Relaxed structures: amorphous SiO2/HfO2 with an oxide layer of 75% Y and 25% Ca

Each slab has the added oxide between SiO2 below and HfO2 above. Learned potentials melted, quenched and relaxed it. DFT then relaxed only its middle, for up to 12 steps.

A slab (Ca2Hf24O107Si24Y6), relaxed in r2SCAN:
163
Lattice="10.5 0 0 0 10.5 0 0 0 30" pbc="T T F"
O 4.485 0.013 5.188
O 4.401 7.62 5.251
O 4.502 2.638 5.734
O 2.312 8.982 5.828
Si 3.951 9.093 5.787
O 3.802 5.15 5.93
Si 5.057 1.201 6.185
O 6.688 1.162 6.35
Si 4.222 6.594 6.531
O 2.048 3.235 6.562
Si 3.596 3.694 6.579
O 0.42 6.954 6.965
Si 1.615 8.083 7.037
O 8.996 0.065 7.237
O 10.227 4.294 7.188
O 5.656 6.439 7.274
O 4.698 9.013 7.251
O 2.917 7.122 7.446
O 8.428 6.353 7.463
Si 7.608 0.792 7.666
O 4.47 0.941 7.702
Si 0.862 3.185 7.663
Si 9.959 5.845 7.704
O 0.477 1.61 7.845
O 0.916 9.347 7.838
Si 10.395 0.1 8.099
O 4.059 3.789 8.126
Si 6.963 6.134 8.166
Si 5.059 10.08 8.398
O 8.03 2.126 8.537
O 6.933 4.547 8.456
O 6.671 10.283 8.565
O 1.39 3.783 9.089
O 10.178 5.761 9.313
Si 7.205 3.244 9.396
Si 4.198 3.136 9.635
O 6.789 6.934 9.561
O 4.171 9.726 9.623
O 10.081 10.469 9.676
O 5.743 2.648 9.763
O 3.298 1.844 10.095
Si 0.825 4.925 10.122
O 1.997 5.996 10.431
O 8.704 8.438 10.411
O 0.958 8.35 10.462
Si 10.096 9.205 10.665
O 7.964 3.539 10.824
O 3.956 4.218 10.87
Si 7.301 7.763 10.857
Si 4.521 9.186 11.077
Si 2.072 7.407 11.181
O 3.622 7.867 11.164
O 6.077 8.808 11.229
O 0.29 4.319 11.504
Si 3.043 1.213 11.583
O 1.502 0.778 11.749
O 9.4 1.546 11.912
O 4.085 10.481 11.967
O 7.631 6.875 12.148
O 10.063 9.641 12.243
Si 8.399 2.743 12.267
Si 3.497 3.996 12.441
Si 0.101 0.69 12.638
O 3.43 2.37 12.646
O 1.761 7.364 12.744
Ca 6.75 4.958 12.759
O 6.976 2.561 13.006
O 2.146 4.674 13.033
O 9.181 3.801 13.248
Si 0.34 4.554 13.195
O 4.631 4.512 13.473
O 10.188 5.987 13.698
Y 9.018 7.898 13.718
O 7.218 9.099 13.791
O 0.29 0.987 14.149
Si 2.131 8.072 14.147
O 3.516 8.913 14.05
Hf 5.498 9.342 14.507
O 0.691 8.698 14.602
Y 5.592 2.827 14.822
O 0.682 3.919 14.767
O 6.875 4.681 15.062
O 5.548 0.603 15.372
Y 2.755 4.72 15.427
O 2.459 7.016 15.373
O 3.562 2.741 15.542
Y 9.207 4.793 15.551
O 8.331 6.932 15.65
Ca 1.376 1.745 15.879
O 5.571 7.97 15.919
Hf 6.581 6.119 16.522
Y 0.357 8.189 16.659
O 4.549 5.682 16.785
Hf 3.771 7.695 16.988
O 3.421 9.727 17.143
Hf 4.782 0.781 17.256
O 10.304 5.808 17.263
O 10.368 2.563 17.426
O 0.844 10.373 17.383
O 5.568 2.731 17.457
O 7.893 4.704 17.47
O 2.271 4.234 17.624
O 1.928 7.46 17.866
O 9.245 8.935 17.907
O 7.929 1.316 17.98
O 3.206 1.63 18.252
Hf 9.664 0.486 18.387
Hf 0.419 4.179 18.43
O 6.747 6.868 18.459
O 5.734 10.168 18.465
Hf 4.024 3.645 18.616
Hf 7.366 3.142 18.689
Y 8.894 7.01 18.792
O 4.113 7.659 18.926
Hf 2.225 10.44 18.998
O 5.849 4.53 19.388
O 9.192 3.268 19.772
O 0.289 5.998 19.825
Hf 2.215 7.047 19.798
O 0.647 0.949 19.893
O 3.473 5.315 19.892
Hf 5.426 6.54 20
Hf 6.841 10.362 20.048
O 6.503 1.951 20.125
O 1.171 8.777 20.132
O 1.321 3.585 20.187
O 8.839 10.286 20.179
O 3.987 2.82 20.493
O 3.333 0.109 20.638
O 6.511 8.437 20.736
O 9.076 7.58 20.968
Hf 10.439 2.526 21.25
O 3.529 7.545 21.342
Hf 2.799 4.135 21.59
Hf 10.141 9.422 21.723
Hf 5.488 2.454 21.83
Hf 10.247 6.043 21.87
O 6.173 6.148 21.857
O 6.309 0.396 21.967
O 1.764 5.766 22.112
Hf 2.667 0.675 22.347
O 9.857 4.1 22.393
Hf 7.53 7.718 22.428
O 9.816 0.932 22.49
O 1.915 2.603 22.519
O 4.549 4.227 22.621
O 7.337 2.807 22.685
O 1.382 9.73 22.651
O 0.295 7.641 22.898
Hf 2.387 7.799 22.902
O 8.472 9.398 23.046
O 8.593 6.14 23.135
O 4.384 1.418 23.171
Hf 8.105 1.056 23.605
Hf 5.191 5.94 23.644
O 3.504 9.531 23.603
Hf 5.423 9.983 23.584
Hf 8.229 4.183 23.82
O 5.989 8.011 23.755
O 3.437 6.672 24.146
O 6.575 4.941 24.618
O 8.828 2.527 24.724
O 6.663 0.364 24.775

A slab (Ca2Hf24O107Si24Y6), relaxed in r2SCAN:
163
Lattice="10.5 0 0 0 10.5 0 0 0 29" pbc="T T F"
O 0.985 2.749 5.2
O 1.237 5.369 5.326
O 4.037 5.784 5.398
O 2.121 0.061 5.574
O 10.129 0.573 5.574
O 2.299 7.861 5.551
O 9.185 4.072 5.782
Si 1.067 1.28 5.909
Si 0.334 4.105 5.897
O 6.572 4.59 5.885
Si 2.515 6.272 5.875
O 6.233 7.219 5.946
O 8.583 8.67 5.879
O 7.373 2.01 5.962
Si 5.492 5.781 6.212
Si 7.741 3.559 6.413
Si 1.964 9.177 6.449
O 6.373 9.893 6.419
Si 9.562 9.841 6.487
Si 7.108 8.425 6.578
Si 7.122 0.737 6.977
O 0.416 9.106 6.999
O 8.574 0.166 7.504
O 1.441 1.63 7.478
O 0.587 4.054 7.498
O 2.531 6.176 7.492
O 5.068 5.57 7.772
O 2.905 9.26 7.775
O 3.155 3.699 8.042
O 7.752 3.458 8.069
O 7.347 8.009 8.137
O 6.284 1.317 8.233
Si 1.657 3.068 8.214
Si 3.575 5.255 8.326
Si 6.997 2.458 9.168
Si 3.014 9.346 9.367
Si 7.781 8.599 9.579
O 9.252 9.325 9.627
O 1.134 2.902 9.743
O 5.89 3.479 9.82
O 3.394 5.747 9.841
O 1.507 9.231 9.908
O 3.947 0.088 9.958
O 4.089 8.26 10.054
O 6.574 9.604 10.08
O 7.684 1.747 10.43
Si 0.069 9.318 10.612
Si 5.018 9.501 10.646
O 7.891 7.438 10.711
Si 1.032 3.493 11.245
Si 6.187 3.899 11.342
Si 3.534 5.324 11.376
O 0.046 0.136 11.52
O 2.484 4.119 11.505
O 10.28 4.498 11.491
O 10.36 8.011 11.544
O 7.657 4.446 11.66
O 5.103 5.053 11.684
Si 8.828 7.714 12.032
O 5.247 9.583 12.224
Y 7.21 0.534 12.259
O 5.845 2.621 12.33
O 0.944 2.377 12.423
Si 9.006 4.773 12.491
O 3.124 6.257 12.676
Si 0.026 1.058 12.851
O 8.919 6.366 12.902
O 8.266 8.972 12.879
O 8.984 1.463 13.123
O 3.789 3.805 13.72
Si 5.04 2.749 13.791
Ca 4.188 8.234 13.82
O 9.112 4.129 13.939
O 4.386 1.304 13.966
Si 3.189 5.301 14.1
O 0.749 0.609 14.197
O 1.761 4.892 14.668
Y 1.956 2.446 14.802
O 6.161 3.299 14.806
O 7.177 0.431 14.907
O 4.282 6.141 14.924
Y 8.411 2.424 15.186
Y 8.57 9.024 15.192
Ca 10.237 5.428 15.539
O 10.314 7.792 15.825
O 3.887 9.122 15.771
Y 5.119 0.538 15.9
O 0.081 2.936 15.943
O 7.133 7.588 15.865
Y 6.144 5.437 15.994
O 3.584 2.399 16.203
O 7.843 4.108 16.62
O 8.775 9.411 17.458
O 8.753 1.663 17.638
Hf 3.603 8.372 17.615
O 1.784 9.361 17.637
O 5.56 9.502 17.641
O 5.35 4.195 17.715
O 2.002 6.88 17.669
O 5.353 6.861 17.703
O 5.558 1.653 17.847
O 8.845 6.834 17.841
Hf 0.16 8.092 17.765
O 1.891 1.51 17.9
Hf 0.189 2.681 17.935
Hf 7.115 8.141 17.975
Hf 3.564 2.889 18.147
O 1.72 4.067 18.105
Hf 7.156 3.04 18.219
O 9.528 4.024 18.786
Hf 8.86 0.235 19.224
Hf 1.813 0.109 19.302
Hf 5.453 0.241 19.341
Hf 5.312 5.591 19.334
Hf 2.056 5.7 19.302
O 3.67 9.636 19.266
Hf 8.788 5.675 19.425
O 0.015 9.513 19.389
O 7.197 9.599 19.525
O 3.676 4.413 19.587
O 7.068 4.466 19.59
O 0.081 1.554 19.744
O 0.195 6.666 19.695
O 3.712 1.627 19.775
O 7.207 1.645 19.813
O 3.657 6.94 19.765
O 7.056 6.966 19.751
O 5.397 0.476 21.448
O 8.898 0.475 21.444
O 5.395 5.729 21.448
O 1.888 0.473 21.45
O 1.886 5.724 21.452
O 8.892 5.729 21.454
O 5.393 3.001 21.64
O 8.891 3.003 21.642
O 1.9 8.25 21.647
O 5.4 8.253 21.639
O 8.903 8.251 21.647
O 1.89 2.997 21.65
Hf 0.139 1.882 21.933
Hf 3.643 1.885 21.936
Hf 7.145 1.885 21.929
Hf 0.149 7.133 21.94
Hf 3.649 7.136 21.934
Hf 7.149 7.136 21.934
Hf 1.891 4.468 23.035
Hf 5.394 4.47 23.029
Hf 8.892 4.469 23.035
Hf 1.901 9.718 23.036
Hf 5.402 9.718 23.03
Hf 8.902 9.721 23.031
O 0.144 0.507 23.405
O 3.646 0.509 23.404
O 7.154 0.509 23.399
O 0.143 5.758 23.412
O 3.642 5.76 23.401
O 7.14 5.761 23.407
O 0.137 3.316 23.462
O 3.645 3.32 23.46
O 7.141 3.319 23.458
O 0.154 8.566 23.468
O 3.656 8.568 23.462
O 7.149 8.569 23.46

A slab (Ca2Hf24O107Si24Y6), relaxed in r2SCAN:
163
Lattice="10.5 0 0 0 10.5 0 0 0 29" pbc="T T F"
O 3.092 10.142 5.243
O 5.09 1.649 5.261
O 2.459 2.173 5.276
O 7.808 2.2 5.526
O 2.63 7.328 5.55
Si 3.602 1.123 5.746
O 10.441 2.784 5.84
O 6.095 4.151 5.787
O 2.141 4.635 5.934
O 9.418 0.23 6.004
Si 6.279 2.517 5.977
O 0.182 6.115 5.996
Si 3.26 8.761 6.093
Si 1.507 3.139 6.173
Si 9.194 1.832 6.302
Si 1.749 6.162 6.326
O 4.846 8.746 6.317
O 8.343 5.433 6.433
O 9.32 8.074 6.56
O 6.265 6.781 6.733
Si 6.777 5.261 6.778
Si 9.443 6.507 6.932
O 7.219 9.412 6.856
Si 8.832 9.543 6.957
Si 6.088 8.315 7.223
O 3.617 1.126 7.377
O 6.202 2.205 7.576
O 2.619 8.9 7.571
O 1.699 2.822 7.768
O 8.988 1.961 7.927
O 1.749 6.509 7.934
O 6.53 4.688 8.277
Si 3.077 2.262 8.404
O 4.138 3.494 8.504
O 9.324 9.931 8.455
O 9.465 6.393 8.563
Si 2.61 7.685 8.646
Si 5.746 3.326 8.654
O 5.972 8.357 8.856
O 3.969 6.852 8.959
Si 9.297 0.884 9.143
O 0.3 1.247 9.48
O 2.759 1.776 9.927
Si 5.206 7.415 9.903
O 2.21 8.373 9.996
O 6.127 2.886 10.146
Si 10.045 6.569 10.069
O 10.27 8.158 10.393
O 0.633 5.451 10.46
O 6.375 6.477 10.479
O 8.441 0.8 10.583
Si 1.345 1.335 10.687
Ca 2.526 4.319 11.096
O 4.639 8.276 11.141
Si 1.125 8.755 11.124
O 8.897 6.129 11.166
O 4.607 4.702 11.417
O 1.316 10.367 11.366
Si 5.841 3.732 11.53
O 0.899 2.598 11.578
Si 7.349 6.101 11.701
O 6.917 9.382 11.798
O 7.281 4.464 11.899
Si 8.044 0.021 11.981
O 4.737 0.267 12.078
Y 9.976 4.223 12.163
Si 5.313 9.263 12.22
O 1.34 7.921 12.432
O 5.704 2.668 12.711
O 9.318 9.989 12.862
O 3.183 2.176 12.969
Si 4.618 1.544 13.068
O 1.338 4.799 13.142
O 7.285 6.862 13.074
O 7.474 0.951 13.256
O 5.025 8.762 13.709
O 9.837 2.768 13.813
Y 1.71 6.784 14.102
Y 1.609 2.85 14.181
Hf 9.476 0.911 14.444
Y 8.523 8.072 14.355
O 5.152 1.092 14.588
Si 6.722 0.752 14.768
O 0.92 0.886 14.844
O 10.202 6.763 14.901
O 2.247 8.848 14.877
O 3.657 6.684 15.277
O 6.995 9.739 15.276
Hf 4.158 8.549 15.475
O 7.766 1.659 15.631
O 9.668 9.736 15.723
O 2.581 3.338 16.039
Hf 1.184 9.887 16.202
O 7.963 7.498 16.358
Ca 4.133 4.925 16.483
O 3.273 10.096 16.736
Y 9.872 6.583 17.008
O 5.372 8.326 17.252
O 1.125 8.059 17.354
Hf 7.518 9.243 17.356
O 5.882 3.981 17.605
O 0.38 4.392 17.62
O 6.068 0.356 17.661
O 0.937 0.972 17.659
Y 7.223 2.19 17.933
Hf 1.994 2.923 17.883
O 8.61 0.273 18.24
Hf 4.236 0.146 18.329
O 9.254 8.295 18.377
O 3.391 6.76 18.522
O 3.202 4.323 18.561
O 3.55 1.869 18.667
O 8.665 5.711 19.003
O 8.975 2.636 19.116
Hf 4.999 7.638 19.133
Hf 10.213 0.82 19.243
Hf 1.838 7.84 19.167
Hf 4.994 4.074 19.355
Hf 10.032 4.257 19.384
O 6.894 8.626 19.392
O 3.623 9.124 19.516
O 0.888 2.603 19.808
O 0.758 6.213 19.848
O 6.109 2.523 19.888
O 5.903 5.932 19.867
Hf 8.545 7.449 19.865
O 0.78 9.562 19.876
O 4.763 0.74 21.508
O 10.014 0.746 21.496
O 4.759 4.235 21.51
O 10.009 4.241 21.497
O 4.76 7.731 21.509
O 10.011 7.743 21.498
O 2.043 0.74 21.692
O 7.291 0.738 21.701
O 2.039 4.244 21.694
O 7.286 4.235 21.71
O 2.04 7.743 21.694
O 7.289 7.737 21.705
Hf 0.925 2.491 21.975
Hf 6.174 2.486 21.996
Hf 0.924 5.992 21.978
Hf 6.174 5.987 21.996
Hf 0.925 9.492 21.978
Hf 6.178 9.488 21.992
Hf 3.509 0.738 23.089
Hf 8.766 0.739 23.087
Hf 3.507 4.24 23.09
Hf 8.766 4.237 23.088
Hf 3.508 7.739 23.09
Hf 8.764 7.739 23.088
O 2.362 2.491 23.505
O 4.804 2.486 23.469
O 7.619 2.485 23.521
O 10.062 2.492 23.454
O 2.362 5.993 23.509
O 4.805 5.984 23.469
O 7.62 5.99 23.518
O 10.06 5.99 23.454
O 2.361 9.49 23.512
O 4.804 9.488 23.459
O 7.618 9.49 23.518
O 10.06 9.494 23.453

A slab (Ca2Hf24O107Si24Y6), relaxed in r2SCAN:
163
Lattice="10.5 0 0 0 10.5 0 0 0 29" pbc="T T F"
O 4.387 8.602 5.139
O 2.157 7.042 5.279
O 7.006 9.18 5.304
O 1.742 9.541 5.357
O 4.971 0.527 5.549
O 9.665 8.575 5.567
Si 2.89 8.423 5.715
Si 5.517 9.542 5.856
O 5.868 2.868 5.994
O 2.182 4.626 6.019
O 10.315 5.756 5.959
O 10.125 0.453 6.087
O 7.888 6.806 6.063
Si 8.16 8.385 6.138
O 8.047 4.34 6.163
Si 0.329 9.527 6.177
O 3.144 2.26 6.302
Si 1.388 6 6.256
Si 4.702 1.822 6.46
O 0.4 2.81 6.477
Si 8.85 5.644 6.627
Si 1.938 3.24 6.782
Si 7.188 3.207 6.885
O 8.286 2.009 7.041
Si 9.874 1.693 7.059
O 3.113 8.473 7.331
O 5.635 9.435 7.469
O 8.072 8.752 7.732
O 0.643 9.047 7.714
O 1.496 6.551 7.788
O 4.987 1.571 8.053
O 8.966 5.626 8.251
Si 1.843 8.073 8.256
O 1.97 3.516 8.366
O 6.578 3.609 8.355
O 10.328 1.296 8.543
Si 6.776 9.222 8.596
Si 5.316 2.873 8.987
O 4.27 4.051 9.243
O 7.063 10.498 9.499
O 10.095 3.711 9.69
O 6.323 8.071 9.672
Si 2.758 3.668 9.777
Si 9.324 5.152 9.778
O 2.222 8.27 9.777
Si 9.916 2.115 9.888
O 8.351 2.026 10.27
O 5.736 2.098 10.335
O 10.422 6.156 10.473
Si 7.051 1.189 10.555
O 2.965 2.411 10.722
O 2.293 4.952 10.681
O 8.035 5.032 10.76
O 0.216 1.412 11.076
Si 5.957 7.896 11.243
Si 2.733 8.34 11.295
O 4.353 8.189 11.446
Si 1.108 5.75 11.524
O 6.088 6.399 11.835
O 2.308 9.753 11.912
O 2.063 7.038 12.025
O 6.743 0.788 12.096
O 5.835 3.988 12.148
Si 7.048 5.04 12.085
O 6.932 8.772 12.17
Y 4.454 2.198 12.279
Si 10.087 1.091 12.542
O 9.143 10.239 12.457
Ca 3.989 5.382 12.673
O 0.629 4.993 12.82
Si 7.574 10.079 12.892
O 9.211 2.283 13.093
Si 2.217 10.432 13.402
O 0.885 0.882 13.495
O 7.87 5.09 13.479
O 3.599 0.728 13.729
O 3.561 3.537 13.651
Y 9.653 4.008 14.136
O 7.322 10.158 14.435
O 1.993 9.336 14.513
Y 3.814 2.415 15.516
O 5.551 3.415 16.032
O 9.041 3.387 16.115
Ca 7.151 4.808 16.13
Y 3.69 9.492 16.055
O 5.604 8.339 16.305
Y 0.44 9.737 16.303
O 5.225 0.602 16.375
Hf 6.976 9.848 16.412
O 8.892 8.845 16.49
O 2.391 1.018 16.627
O 1.927 8.201 16.614
O 7.569 0.969 17.717
O 0.047 1.025 17.876
O 3.531 3.281 17.915
O 7.246 6.412 17.915
Y 5.681 2.331 17.984
Hf 9.05 2.525 18.047
O 0.351 3.612 18.107
O 7.346 3.72 18.12
O 3.738 6.316 18.082
O 0.161 6.435 18.114
O 3.804 8.93 18.189
Hf 1.827 2.232 18.29
O 0.245 8.927 18.346
O 7.101 8.944 18.321
Hf 5.446 7.519 18.405
Hf 8.979 7.658 18.375
Hf 1.98 7.487 18.468
O 5.424 0.728 19.541
O 2.062 0.735 19.612
Hf 3.73 4.77 19.567
Hf 0.188 4.973 19.644
Hf 7.24 4.983 19.683
Hf 0.132 10.322 19.726
Hf 7.281 10.346 19.733
O 5.494 6.022 19.816
Hf 3.781 10.081 19.787
O 8.957 0.942 19.89
O 1.991 5.919 19.868
O 8.925 6.141 19.877
O 5.444 3.524 20.04
O 9.037 3.569 20.007
O 2.026 3.412 20.092
O 8.948 8.862 20.093
O 2.066 8.716 20.154
O 5.402 8.693 20.167
O 0.231 4.642 21.773
O 3.731 4.643 21.775
O 7.233 4.639 21.774
O 0.239 9.893 21.769
O 3.738 9.888 21.77
O 7.232 9.891 21.772
O 0.232 2.117 21.967
O 3.734 2.114 21.96
O 7.229 2.114 21.965
O 0.228 7.365 21.968
O 3.732 7.363 21.971
O 7.236 7.361 21.962
Hf 1.983 3.232 22.253
Hf 5.481 3.234 22.255
Hf 8.98 3.231 22.256
Hf 1.981 8.479 22.253
Hf 5.485 8.479 22.254
Hf 8.981 8.481 22.253
Hf 0.233 0.644 23.354
Hf 3.735 0.644 23.352
Hf 7.231 0.646 23.356
Hf 0.227 5.894 23.359
Hf 3.729 5.893 23.36
Hf 7.232 5.895 23.357
O 1.979 4.598 23.729
O 5.479 4.601 23.73
O 8.98 4.601 23.729
O 1.986 9.848 23.724
O 5.485 9.851 23.727
O 8.986 9.854 23.721
O 1.986 1.79 23.777
O 5.48 1.795 23.783
O 8.98 1.794 23.782
O 1.976 7.04 23.783
O 5.485 7.043 23.781
O 8.978 7.046 23.788

A slab (Ca2Hf24O107Si24Y6), relaxed in r2SCAN:
163
Lattice="10.5 0 0 0 10.5 0 0 0 29" pbc="T T F"
O 2.104 0.169 5.318
O 1.002 2.716 5.255
O 2.278 7.878 5.277
O 9.487 4.816 5.372
O 1.642 5.239 5.384
O 3.65 2.209 5.52
O 10.461 9.365 5.58
Si 0.465 4.179 5.797
Si 2.14 1.703 5.87
Si 1.547 9.244 5.859
O 7.857 9.764 5.926
O 6.905 5.936 6.02
O 4.192 6.049 5.962
Si 2.596 6.413 5.982
O 9.032 7.354 5.963
O 5.622 3.816 6.119
Si 8.516 5.862 6.234
O 6.033 1.217 6.292
Si 9.152 8.893 6.391
Si 4.952 2.414 6.468
Si 5.515 5.344 6.635
Si 6.982 0.121 6.994
O 0.287 3.91 7.388
O 2.01 1.713 7.506
O 2.138 6.531 7.537
O 1.738 9.137 7.462
O 8.753 5.523 7.798
O 6.092 9.52 7.824
O 8.085 0.843 7.978
O 4.447 2.524 8.018
O 9.304 9.105 8.027
O 5.449 5.414 8.271
O 3.814 0.083 8.386
Si 2.284 7.912 8.359
Si 3.244 1.565 8.548
Si 9.769 4.477 8.488
O 3.886 8.082 8.608
Si 4.805 9.402 8.795
Si 8.926 10.347 8.977
O 8.812 3.365 9.239
O 10.128 0.604 9.721
O 0.145 5.216 9.669
O 1.397 7.669 9.683
Si 5.74 5.44 9.85
O 2.933 2.012 10.047
O 7.943 9.816 10.135
O 6.715 1.616 10.227
O 6.684 6.681 10.219
O 9.248 7.399 10.152
O 6.421 4.041 10.318
Si 0.204 6.741 10.324
O 5.364 9.699 10.313
Si 7.677 2.997 10.359
O 4.302 5.585 10.63
Si 6.7 0.063 10.797
Si 8.035 6.903 11.168
Si 0.194 0.514 11.265
O 1.478 10.069 11.289
Si 2.32 2.374 11.483
O 0.729 2.111 11.559
O 2.428 3.984 11.723
O 8.323 2.817 11.817
O 8.491 5.508 11.806
O 0.57 6.635 11.884
Si 3.677 5.04 12.023
O 7.64 8.009 12.23
O 6.57 0.206 12.4
O 9.676 0.154 12.421
Ca 5.57 2.337 12.43
Y 10.17 4.419 12.473
O 3.208 1.576 12.595
Y 1.677 8.495 12.694
O 2.972 6.293 12.834
O 4.764 4.3 12.902
O 3.748 9.418 12.922
Y 5.838 8.542 13.091
Si 3.227 0.279 13.671
Y 8.605 1.526 13.688
O 1.787 10.287 14.241
O 9.763 3.205 14.256
O 0.912 5.08 14.266
Si 2.229 5.984 14.316
O 6.538 2.389 14.442
O 5.778 6.813 14.462
O 4.19 0.814 14.836
O 1.923 7.475 14.924
Ca 5.611 4.636 14.979
O 6.046 9.374 15.12
O 3.369 5.335 15.234
Hf 6.1 0.831 15.616
O 8.184 0.478 15.654
O 8.743 5.423 15.939
Hf 10.243 4.139 16.06
Hf 5.684 7.717 16.175
Y 1.904 9.442 16.36
O 9.654 2.482 16.946
O 3.944 8.296 16.922
Hf 2.989 6.302 17.028
O 10.3 9.08 17.02
O 1.528 4.89 17.095
O 4.991 5.83 17.095
Hf 9.448 0.514 17.205
O 1.086 0.757 17.361
O 5.779 1.257 17.46
O 7.132 7.763 17.488
Hf 8.332 5.923 17.808
O 1.866 7.901 18.051
O 6.958 4.682 18.203
O 9.91 4.9 18.262
O 3.28 2.451 18.652
O 8.51 10.112 18.757
O 3.234 5.674 18.953
Hf 0.071 8.398 18.951
Hf 5.263 5.045 19.091
Hf 1.734 1.325 19.18
Hf 4.866 1.376 19.182
Hf 1.212 4.869 19.171
O 8.847 7.37 19.248
O 3.287 10.453 19.217
Hf 7.287 8.678 19.318
Y 3.624 8.386 19.576
O 0.78 3.035 19.81
O 5.528 3.167 19.845
O 5.672 6.918 19.777
O 5.715 9.923 19.774
O 0.624 10.098 19.819
O 0.728 6.661 19.893
O 7.24 1.401 21.448
O 1.993 1.405 21.46
O 1.996 4.903 21.467
O 7.243 4.908 21.451
O 1.993 8.398 21.46
O 7.242 8.4 21.455
O 4.713 1.394 21.649
O 9.968 8.402 21.648
O 9.969 1.404 21.65
O 4.719 4.897 21.657
O 9.97 4.9 21.654
O 4.717 8.394 21.655
Hf 5.83 3.146 21.932
Hf 0.587 3.152 21.949
Hf 5.836 6.647 21.943
Hf 0.588 6.651 21.945
Hf 5.831 10.146 21.938
Hf 0.585 10.151 21.94
Hf 3.249 1.393 23.045
Hf 8.496 1.401 23.034
Hf 8.497 4.9 23.037
Hf 3.249 8.393 23.046
Hf 8.5 8.401 23.037
Hf 3.252 4.894 23.05
O 1.957 3.146 23.424
O 7.205 3.153 23.4
O 1.957 6.653 23.422
O 7.207 6.652 23.416
O 1.957 10.15 23.412
O 7.205 10.157 23.407
O 4.401 3.14 23.468
O 9.645 3.149 23.47
O 4.401 6.643 23.473
O 9.646 6.653 23.464
O 4.4 10.143 23.471
O 9.646 10.151 23.463

A slab (Ca2Hf24O107Si24Y6), relaxed in r2SCAN:
163
Lattice="10.5 0 0 0 10.5 0 0 0 29" pbc="T T F"
O 3.56 4.599 5.324
O 1.228 3.155 5.527
O 6.222 5.467 5.578
O 5.62 2.829 5.65
O 1.014 5.761 5.677
O 0.452 0.403 5.921
O 6.392 0.08 6.035
Si 5.069 4.354 5.971
Si 2.032 4.522 5.976
O 8.871 6.285 5.992
O 6.923 8.059 6.099
O 0.21 8.219 6.182
Si 7.275 6.494 6.333
Si 0.953 1.858 6.488
Si 10.4 6.647 6.478
Si 6.131 1.59 6.602
Si 7.186 9.444 6.914
Si 10.399 9.663 6.854
O 8.786 9.761 7.025
O 2.431 1.623 7.097
O 7.603 1.926 7.162
O 10.278 2.245 7.542
O 4.848 4.446 7.577
O 2.263 4.556 7.588
O 5.017 1.381 7.756
O 8.531 4.134 7.917
O 7.056 6.276 7.925
Si 8.781 2.547 8.049
O 0.083 6.417 8.088
Si 3.51 1.493 8.29
O 0.661 9.747 8.3
O 6.623 9.384 8.449
Si 3.548 4.322 8.547
Si 7.683 5.137 8.856
O 3.064 0.186 9.099
O 3.448 2.837 9.194
Si 1.763 9.793 9.509
Si 10.274 6.015 9.598
O 9.091 2.466 9.7
O 0.37 4.516 9.732
O 3.645 5.243 9.807
O 6.181 1.32 9.855
O 6.81 4.117 9.912
O 8.638 5.96 9.864
Si 6.627 10.206 9.879
O 2.283 8.36 10.05
O 8.164 10.346 10.457
O 1.015 0.055 10.702
Si 6.377 2.691 10.743
Si 10.099 3.416 10.666
O 0.203 7.038 10.732
O 5.779 9.411 10.998
O 0.924 2.559 11.173
Si 1.68 7.516 11.338
Y 3.069 4.081 11.556
O 5.146 3.044 11.725
O 7.52 2.139 11.821
Si 8.252 0.648 11.872
Si 0.799 1.089 11.895
O 9.475 4.2 11.89
O 2.291 6.133 11.891
Ca 7.663 5.674 12.078
O 9.751 0.859 12.399
O 1.376 8.465 12.568
Si 6.209 9.067 12.588
O 6.927 7.649 12.708
O 7.247 10.396 12.914
O 1.755 1.005 13.167
Ca 0.586 5.457 13.402
O 2.185 3.926 13.525
O 5.033 9.256 13.651
Y 6.086 2.053 13.89
O 7 4.087 13.854
O 8.929 5.96 14.008
Y 1.27 9.601 14.3
Si 8.148 4.719 14.772
O 9.962 8.761 14.757
O 4.263 1.839 14.854
Y 2.289 2.457 14.988
O 9.315 3.606 15.167
O 2.689 8.26 15.24
O 7.827 1.445 15.3
O 0.185 1.248 15.533
Hf 8.71 7.565 15.469
Y 5.056 8.066 15.478
Si 9.265 2.059 15.739
O 0.863 6.146 15.653
O 7.168 8.697 15.743
O 7.487 5.66 15.922
O 3.696 6.067 15.891
Si 2.277 6.877 15.948
Y 7.155 0.096 17.121
O 5.066 9.509 17.179
O 2.206 1.864 17.43
O 9.251 2.011 17.392
O 9.177 7.162 17.45
O 2.022 9.839 17.505
O 9.24 9.849 17.503
O 5.5 1.572 17.61
O 5.636 4.408 17.62
O 2.117 4.566 17.601
O 5.606 6.956 17.607
O 2.11 7.12 17.588
O 9.11 4.639 17.743
Hf 0.356 0.477 17.852
Hf 3.788 0.479 17.906
Hf 0.355 5.655 17.941
Hf 3.97 5.556 17.957
Hf 7.292 5.62 17.989
O 7.203 9.408 19.013
Hf 5.681 2.929 19.1
Hf 2.122 3.115 19.102
Hf 5.513 8.341 19.085
Hf 2.054 8.447 19.147
Hf 9.046 8.466 19.065
Hf 9.051 3.107 19.159
O 3.884 4.123 19.39
O 0.386 4.208 19.394
O 7.326 4.212 19.44
O 0.338 9.515 19.385
O 3.812 9.507 19.379
O 0.354 1.68 19.49
O 7.429 1.727 19.53
O 3.834 6.913 19.532
O 0.354 6.957 19.508
O 7.411 6.958 19.543
O 3.789 1.641 19.568
O 2.098 2.827 21.219
O 5.601 2.83 21.216
O 9.092 2.833 21.22
O 2.114 8.076 21.212
O 5.607 8.079 21.212
O 9.1 8.081 21.218
O 2.103 0.301 21.408
O 5.607 0.304 21.407
O 9.105 0.303 21.41
O 2.106 5.549 21.411
O 5.606 5.551 21.414
O 9.106 5.554 21.422
Hf 0.354 1.417 21.701
Hf 3.854 1.418 21.696
Hf 7.354 1.422 21.699
Hf 0.359 6.664 21.701
Hf 3.858 6.667 21.698
Hf 7.355 6.67 21.704
Hf 2.104 4.08 22.804
Hf 5.603 4.081 22.804
Hf 9.102 4.081 22.808
Hf 2.108 9.329 22.797
Hf 5.607 9.332 22.796
Hf 9.106 9.333 22.802
O 0.348 2.785 23.174
O 3.853 2.787 23.171
O 7.347 2.788 23.177
O 0.358 5.227 23.234
O 3.852 5.23 23.23
O 7.353 5.231 23.233
O 0.363 8.035 23.168
O 3.862 8.037 23.169
O 7.352 8.04 23.176
O 0.356 10.476 23.227
O 3.855 10.48 23.221
O 7.358 10.482 23.224
